Relaxed structures: PbBi2S4

In PbBi2S4, every Bi atom was replaced by Sc, As or Sb. Each began in the structure of PbBi2S4, and the atoms and the lattice relaxed within its symmetry.

PbBi2S4 (R-3m), relaxed in rev-vdW-DF2 (CP2K):
{"group": "R-3m", "cell": {"a": 4.131, "c": 37.939}, "sites": [["Bi", "6c", 0, 0, 0.43], ["Pb", "3a", 0, 0, 0], ["S", "6c", 0, 0, 0.1343], ["S", "6c", 0, 0, 0.2857]]}

PbSc2S4 (R-3m), relaxed in r2SCAN+rVV10 (our DFT code):
{"group": "R-3m", "cell": {"a": 3.825, "c": 37.587}, "sites": [["Pb", "3a", 0, 0, 0], ["S", "6c", 0, 0, 0.1255], ["S", "6c", 0, 0, 0.2825], ["Sc", "6c", 0, 0, 0.4281]]}

PbSc2S4 (R-3m), relaxed in rVV10 (our DFT code):
{"group": "R-3m", "cell": {"a": 3.864, "c": 37.679}, "sites": [["Pb", "3a", 0, 0, 0], ["S", "6c", 0, 0, 0.1264], ["S", "6c", 0, 0, 0.2817], ["Sc", "6c", 0, 0, 0.4292]]}

PbSc2S4 (R-3m), relaxed in LDA (VASP):
{"group": "R-3m", "cell": {"a": 3.758, "c": 36.765}, "sites": [["Pb", "3a", 0, 0, 0], ["S", "6c", 0, 0, 0.127], ["S", "6c", 0, 0, 0.2818], ["Sc", "6c", 0, 0, 0.4288]]}

PbSc2S4 (R-3m), relaxed in r2SCAN+rVV10+SOC (our DFT code):
{"group": "R-3m", "cell": {"a": 3.823, "c": 37.596}, "sites": [["Pb", "3a", 0, 0, 0], ["S", "6c", 0, 0, 0.1255], ["S", "6c", 0, 0, 0.2825], ["Sc", "6c", 0, 0, 0.4281]]}

PbSc2S4 (R-3m), relaxed in rev-vdW-DF2 (CP2K):
{"group": "R-3m", "cell": {"a": 3.836, "c": 37.585}, "sites": [["Pb", "3a", 0, 0, 0], ["S", "6c", 0, 0, 0.1266], ["S", "6c", 0, 0, 0.2811], ["Sc", "6c", 0, 0, 0.4292]]}

PbAs2S4 (R-3m), unstable to distortion according to a learned potential, relaxed in rVV10 (our DFT code):
{"group": "R-3m", "cell": {"a": 3.833, "c": 37.554}, "sites": [["As", "6c", 0, 0, 0.4299], ["Pb", "3a", 0, 0, 0], ["S", "6c", 0, 0, 0.1308], ["S", "6c", 0, 0, 0.2816]]}

PbAs2S4 (R-3m), unstable to distortion according to a learned potential, relaxed in LDA (VASP):
{"group": "R-3m", "cell": {"a": 3.706, "c": 36.376}, "sites": [["As", "6c", 0, 0, 0.43], ["Pb", "3a", 0, 0, 0], ["S", "6c", 0, 0, 0.1318], ["S", "6c", 0, 0, 0.2806]]}

PbAs2S4 (R-3m), unstable to distortion according to a learned potential, relaxed in r2SCAN+rVV10+SOC (our DFT code):
{"group": "R-3m", "cell": {"a": 3.74, "c": 37.686}, "sites": [["As", "6c", 0, 0, 0.4281], ["Pb", "3a", 0, 0, 0], ["S", "6c", 0, 0, 0.1286], ["S", "6c", 0, 0, 0.282]]}

PbAs2S4 (R-3m), unstable to distortion according to a learned potential, relaxed in rev-vdW-DF2 (CP2K):
{"group": "R-3m", "cell": {"a": 3.806, "c": 37.273}, "sites": [["As", "6c", 0, 0, 0.4302], ["Pb", "3a", 0, 0, 0], ["S", "6c", 0, 0, 0.1315], ["S", "6c", 0, 0, 0.2807]]}

PbSb2S4 (R-3m), relaxed in rVV10 (our DFT code):
{"group": "R-3m", "cell": {"a": 4.045, "c": 38.149}, "sites": [["Pb", "3a", 0, 0, 0], ["S", "6c", 0, 0, 0.1324], ["S", "6c", 0, 0, 0.285], ["Sb", "6c", 0, 0, 0.4293]]}

PbSb2S4 (R-3m), relaxed in LDA (VASP):
{"group": "R-3m", "cell": {"a": 3.924, "c": 36.942}, "sites": [["Pb", "3a", 0, 0, 0], ["S", "6c", 0, 0, 0.1336], ["S", "6c", 0, 0, 0.2845], ["Sb", "6c", 0, 0, 0.4294]]}

PbSb2S4 (R-3m), relaxed in r2SCAN+rVV10+SOC (our DFT code):
{"group": "R-3m", "cell": {"a": 3.961, "c": 38.249}, "sites": [["Pb", "3a", 0, 0, 0], ["S", "6c", 0, 0, 0.1302], ["S", "6c", 0, 0, 0.2855], ["Sb", "6c", 0, 0, 0.4277]]}

PbSb2S4 (R-3m), relaxed in rev-vdW-DF2 (CP2K):
{"group": "R-3m", "cell": {"a": 4.039, "c": 37.741}, "sites": [["Pb", "3a", 0, 0, 0], ["S", "6c", 0, 0, 0.1339], ["S", "6c", 0, 0, 0.2845], ["Sb", "6c", 0, 0, 0.43]]}
